Relaxed structures from a DFT study of SiH2Cl adsorbed on Ni/Si-terminated NiSi(111) precovered with 2.6 Si per nm²

They can include metastable forms and reference structures, such as a clean host or a free molecule. Learned potentials proposed many of the starting structures, and made any amorphous part.

A slab (ClH2Ni42Si52), relaxed in rev-vdW-DF2 with the first 51 atoms held:
97
Lattice="12.2077 0 0 -3.6401 9.4845 0 0 0 25" pbc="T T F"
Si 10.925 0.632 6
Si 5.643 3.794 6
Si 0.36 6.955 6
Ni 10.224 2.833 6.214
Ni 4.942 5.995 6.214
Ni -0.341 9.156 6.214
Si 5.426 0.475 6.349
Si 0.144 3.637 6.349
Si 7.069 6.798 6.349
Si 1.746 1.488 6.425
Si 8.671 4.65 6.425
Si 3.389 7.811 6.425
Ni 3.874 2.291 6.56
Ni -1.409 5.453 6.56
Ni 5.516 8.614 6.56
Si 8.455 1.331 6.774
Si 3.172 4.492 6.774
Si -2.11 7.654 6.774
Ni 6.365 2.25 7.511
Ni 1.083 5.412 7.511
Ni 8.008 8.573 7.511
Ni -0.119 1.743 7.78
Ni 6.806 4.905 7.78
Ni 1.523 8.066 7.78
Si 9.998 2.662 8.517
Si 4.716 5.824 8.517
Si -0.567 8.985 8.517
Ni 2.372 1.702 8.731
Ni 9.297 4.863 8.731
Ni 4.015 8.025 8.731
Si 6.102 0.357 8.942
Si 4.499 2.505 8.866
Si 0.82 3.518 8.942
Si -0.783 5.667 8.866
Si 7.745 6.68 8.942
Si 6.142 8.828 8.866
Ni 8.229 1.16 9.077
Ni 2.947 4.321 9.077
Ni -2.336 7.483 9.077
Si 0.603 0.2 9.291
Si 7.528 3.361 9.291
Si 2.246 6.522 9.291
Ni 10.721 1.119 10.028
Ni 5.438 4.28 10.028
Ni 0.156 7.441 10.028
Ni 4.236 0.612 10.296
Ni -1.046 3.773 10.296
Ni 5.879 6.934 10.296
Si 2.147 1.531 11.033
Si 9.072 4.692 11.033
Si 3.789 7.854 11.033
Ni 6.729 0.569 11.229
Ni 1.455 3.732 11.234
Ni 8.389 6.882 11.201
Si 8.853 1.328 11.401
Si 5.19 2.388 11.444
Si 3.587 4.519 11.432
Si -1.693 7.678 11.44
Si 6.826 8.697 11.446
Si -0.117 5.535 11.475
Ni 0.385 0.017 11.602
Ni 7.315 3.201 11.634
Ni 2.02 6.343 11.607
Si -0.286 2.229 11.787
Si 6.605 5.399 11.79
Si 1.327 8.554 11.799
Ni 9.823 3.093 12.448
Ni 4.498 6.317 12.557
Ni -0.786 9.479 12.558
Ni 3.33 2.562 12.811
Ni 4.958 8.896 12.821
Ni -1.976 5.721 12.888
Si 8.156 6.712 13.481
Si 6.547 0.339 13.556
Si 1.26 3.51 13.565
Ni 5.736 2.478 13.727
Ni 0.426 5.628 13.746
Ni 7.346 8.819 13.73
Si 9.591 1.224 14.006
Ni -0.442 1.821 13.99
Si 7.907 2.955 14.014
Si 4.322 4.355 14.027
Ni 6.501 4.996 13.997
Si 2.592 6.084 13.993
Si -0.976 7.532 14.032
Ni 1.201 8.146 14
Si -2.695 9.266 14.003
Si 4.197 0.876 14.337
Si -1.146 3.998 14.318
Si 5.828 7.199 14.355
Si 2.026 1.701 14.907
Si 8.892 4.933 14.89
Si 3.651 8.01 14.909
Si 9.152 5.873 17.03
H -1.668 6.413 17.137
Cl 7.839 7.436 17.433
H 8.926 4.817 18.058

A slab (ClH2Ni42Si52), relaxed in rev-vdW-DF2 with the first 51 atoms held:
97
Lattice="12.2077 0 0 -3.6401 9.4845 0 0 0 25" pbc="T T F"
Si 10.925 0.632 6
Si 5.643 3.794 6
Si 0.36 6.955 6
Ni 10.224 2.833 6.214
Ni 4.942 5.995 6.214
Ni -0.341 9.156 6.214
Si 5.426 0.475 6.349
Si 0.144 3.637 6.349
Si 7.069 6.798 6.349
Si 1.746 1.488 6.425
Si 8.671 4.65 6.425
Si 3.389 7.811 6.425
Ni 3.874 2.291 6.56
Ni -1.409 5.453 6.56
Ni 5.516 8.614 6.56
Si 8.455 1.331 6.774
Si 3.172 4.492 6.774
Si -2.11 7.654 6.774
Ni 6.365 2.25 7.511
Ni 1.083 5.412 7.511
Ni 8.008 8.573 7.511
Ni -0.119 1.743 7.78
Ni 6.806 4.905 7.78
Ni 1.523 8.066 7.78
Si 9.998 2.662 8.517
Si 4.716 5.824 8.517
Si -0.567 8.985 8.517
Ni 2.372 1.702 8.731
Ni 9.297 4.863 8.731
Ni 4.015 8.025 8.731
Si 6.102 0.357 8.942
Si 4.499 2.505 8.866
Si 0.82 3.518 8.942
Si -0.783 5.667 8.866
Si 7.745 6.68 8.942
Si 6.142 8.828 8.866
Ni 8.229 1.16 9.077
Ni 2.947 4.321 9.077
Ni -2.336 7.483 9.077
Si 0.603 0.2 9.291
Si 7.528 3.361 9.291
Si 2.246 6.522 9.291
Ni 10.721 1.119 10.028
Ni 5.438 4.28 10.028
Ni 0.156 7.441 10.028
Ni 4.236 0.612 10.296
Ni -1.046 3.773 10.296
Ni 5.879 6.934 10.296
Si 2.147 1.531 11.033
Si 9.072 4.692 11.033
Si 3.789 7.854 11.033
Ni 6.74 0.562 11.215
Ni 1.447 3.734 11.226
Ni 8.358 6.88 11.264
Si 8.872 1.358 11.413
Si 3.578 4.521 11.37
Si -0.099 5.547 11.444
Si -1.704 7.677 11.428
Si 6.82 8.705 11.438
Si 5.189 2.38 11.465
Ni 0.383 0.019 11.607
Ni 7.304 3.172 11.61
Ni 2.025 6.354 11.605
Si -0.298 2.231 11.792
Si 1.339 8.563 11.807
Si 6.607 5.377 11.876
Ni 9.816 3.155 12.512
Ni 4.519 6.304 12.53
Ni -0.772 9.471 12.536
Ni 3.31 2.554 12.808
Ni -1.968 5.731 12.807
Ni 4.94 8.913 12.789
Si 6.543 0.39 13.563
Si 1.271 3.536 13.566
Si 8.179 6.69 13.609
Ni 0.439 5.676 13.717
Ni 7.356 8.828 13.722
Si 4.152 4.41 13.845
Ni 5.719 2.547 13.851
Si 7.93 2.985 13.927
Si 9.578 1.213 14.017
Ni -0.45 1.847 13.998
Si 2.578 6.257 13.999
Si -0.992 7.538 14.021
Ni 1.165 8.221 14.026
Si -2.684 9.29 13.986
Ni 6.337 5.094 14.197
Si -1.077 4.059 14.318
Si 5.741 7.342 14.32
Si 4.149 0.92 14.373
Si 8.981 4.88 14.935
Si 1.968 1.733 14.957
Si 3.596 8.155 15.058
Si 5.749 3.464 15.918
H 6.242 5.017 15.885
H 4.494 3.618 16.712
Cl 7.127 2.654 17.277

A slab (ClH2Ni42Si52), relaxed in rev-vdW-DF2 with the first 51 atoms held:
97
Lattice="12.2077 0 0 -3.6401 9.4845 0 0 0 25" pbc="T T F"
Si 10.925 0.632 6
Si 5.643 3.794 6
Si 0.36 6.955 6
Ni 10.224 2.833 6.214
Ni 4.942 5.995 6.214
Ni -0.341 9.156 6.214
Si 5.426 0.475 6.349
Si 0.144 3.637 6.349
Si 7.069 6.798 6.349
Si 1.746 1.488 6.425
Si 8.671 4.65 6.425
Si 3.389 7.811 6.425
Ni 3.874 2.291 6.56
Ni -1.409 5.453 6.56
Ni 5.516 8.614 6.56
Si 8.455 1.331 6.774
Si 3.172 4.492 6.774
Si -2.11 7.654 6.774
Ni 6.365 2.25 7.511
Ni 1.083 5.412 7.511
Ni 8.008 8.573 7.511
Ni -0.119 1.743 7.78
Ni 6.806 4.905 7.78
Ni 1.523 8.066 7.78
Si 9.998 2.662 8.517
Si 4.716 5.824 8.517
Si -0.567 8.985 8.517
Ni 2.372 1.702 8.731
Ni 9.297 4.863 8.731
Ni 4.015 8.025 8.731
Si 6.102 0.357 8.942
Si 4.499 2.505 8.866
Si 0.82 3.518 8.942
Si -0.783 5.667 8.866
Si 7.745 6.68 8.942
Si 6.142 8.828 8.866
Ni 8.229 1.16 9.077
Ni 2.947 4.321 9.077
Ni -2.336 7.483 9.077
Si 0.603 0.2 9.291
Si 7.528 3.361 9.291
Si 2.246 6.522 9.291
Ni 10.721 1.119 10.028
Ni 5.438 4.28 10.028
Ni 0.156 7.441 10.028
Ni 4.236 0.612 10.296
Ni -1.046 3.773 10.296
Ni 5.879 6.934 10.296
Si 2.147 1.531 11.033
Si 9.072 4.692 11.033
Si 3.789 7.854 11.033
Ni 6.736 0.571 11.237
Ni 1.465 3.72 11.197
Ni 8.371 6.892 11.229
Si 8.87 1.36 11.433
Si 3.589 4.518 11.44
Si -0.1 5.534 11.448
Si -1.712 7.65 11.401
Si 6.832 8.71 11.443
Si 5.164 2.375 11.474
Ni 0.388 0.038 11.629
Ni 7.303 3.182 11.608
Ni 2.026 6.339 11.604
Si -0.323 2.236 11.789
Si 6.609 5.393 11.797
Si 1.357 8.552 11.789
Ni -0.742 9.416 12.446
Ni 9.78 3.157 12.563
Ni 4.496 6.32 12.559
Ni -1.968 5.735 12.823
Ni 4.971 8.886 12.811
Ni 3.305 2.562 12.891
Si 1.227 3.543 13.473
Si 6.538 0.347 13.569
Si 8.188 6.665 13.554
Ni 5.707 2.465 13.744
Ni 0.421 5.655 13.734
Ni 7.378 8.802 13.725
Si 9.604 1.194 14.026
Ni -0.427 1.836 13.998
Si 7.87 2.919 13.995
Si 4.307 4.371 14.034
Ni 6.483 4.986 13.998
Si 2.587 6.105 14.005
Si -0.976 7.548 14.005
Ni 1.198 8.145 13.993
Si -2.657 9.284 14.008
Si 4.127 0.838 14.32
Si 5.84 7.201 14.338
Si -1.097 4.039 14.365
Si 1.972 1.769 14.902
Si 8.928 4.849 14.904
Si 3.67 8.024 14.907
Si 1.901 2.838 17.001
H 1.152 4.128 16.958
Cl 3.851 3.262 17.588
H 1.297 1.925 18.015

A slab (ClH2Ni42Si52), relaxed in rev-vdW-DF2 with the first 51 atoms held:
97
Lattice="12.2077 0 0 -3.6401 9.4845 0 0 0 25" pbc="T T F"
Si 10.925 0.632 6
Si 5.643 3.794 6
Si 0.36 6.955 6
Ni 10.224 2.833 6.214
Ni 4.942 5.995 6.214
Ni -0.341 9.156 6.214
Si 5.426 0.475 6.349
Si 0.144 3.637 6.349
Si 7.069 6.798 6.349
Si 1.746 1.488 6.425
Si 8.671 4.65 6.425
Si 3.389 7.811 6.425
Ni 3.874 2.291 6.56
Ni -1.409 5.453 6.56
Ni 5.516 8.614 6.56
Si 8.455 1.331 6.774
Si 3.172 4.492 6.774
Si -2.11 7.654 6.774
Ni 6.365 2.25 7.511
Ni 1.083 5.412 7.511
Ni 8.008 8.573 7.511
Ni -0.119 1.743 7.78
Ni 6.806 4.905 7.78
Ni 1.523 8.066 7.78
Si 9.998 2.662 8.517
Si 4.716 5.824 8.517
Si -0.567 8.985 8.517
Ni 2.372 1.702 8.731
Ni 9.297 4.863 8.731
Ni 4.015 8.025 8.731
Si 6.102 0.357 8.942
Si 4.499 2.505 8.866
Si 0.82 3.518 8.942
Si -0.783 5.667 8.866
Si 7.745 6.68 8.942
Si 6.142 8.828 8.866
Ni 8.229 1.16 9.077
Ni 2.947 4.321 9.077
Ni -2.336 7.483 9.077
Si 0.603 0.2 9.291
Si 7.528 3.361 9.291
Si 2.246 6.522 9.291
Ni 10.721 1.119 10.028
Ni 5.438 4.28 10.028
Ni 0.156 7.441 10.028
Ni 4.236 0.612 10.296
Ni -1.046 3.773 10.296
Ni 5.879 6.934 10.296
Si 2.147 1.531 11.033
Si 9.072 4.692 11.033
Si 3.789 7.854 11.033
Ni 1.455 3.724 11.214
Ni 8.372 6.894 11.228
Ni 6.718 0.558 11.263
Si 8.863 1.356 11.43
Si 5.175 2.382 11.438
Si 3.588 4.523 11.411
Si -1.708 7.682 11.358
Si 6.828 8.71 11.443
Si -0.094 5.541 11.473
Ni 0.386 0.032 11.613
Ni 7.305 3.179 11.606
Ni 2.02 6.334 11.611
Si -0.305 2.242 11.807
Si 6.624 5.392 11.794
Si 1.327 8.54 11.864
Ni 9.789 3.154 12.545
Ni 4.529 6.318 12.518
Ni -0.761 9.461 12.525
Ni 3.292 2.596 12.787
Ni -1.972 5.718 12.818
Ni 4.959 8.89 12.807
Si 6.526 0.36 13.606
Si 1.259 3.558 13.566
Si 8.195 6.698 13.566
Ni 5.706 2.501 13.723
Ni 7.363 8.836 13.718
Si -1.142 7.575 13.84
Ni 0.427 5.718 13.876
Si 2.645 6.144 13.926
Si 9.574 1.209 14.022
Ni -0.478 1.893 14.024
Si 7.873 2.942 13.981
Si 4.295 4.374 14.016
Ni 6.479 5.003 14
Si -2.703 9.42 14.006
Ni 1.025 8.278 14.174
Si 4.075 1.033 14.316
Si 5.854 7.216 14.32
Si -1.131 4.074 14.381
Si 8.892 4.868 14.925
Si 3.702 8.035 14.932
Si 1.935 1.846 15.081
H 1.021 8.262 15.838
Si 0.584 6.682 15.92
H 1.637 6.224 16.876
Cl -1.14 6.888 17.104
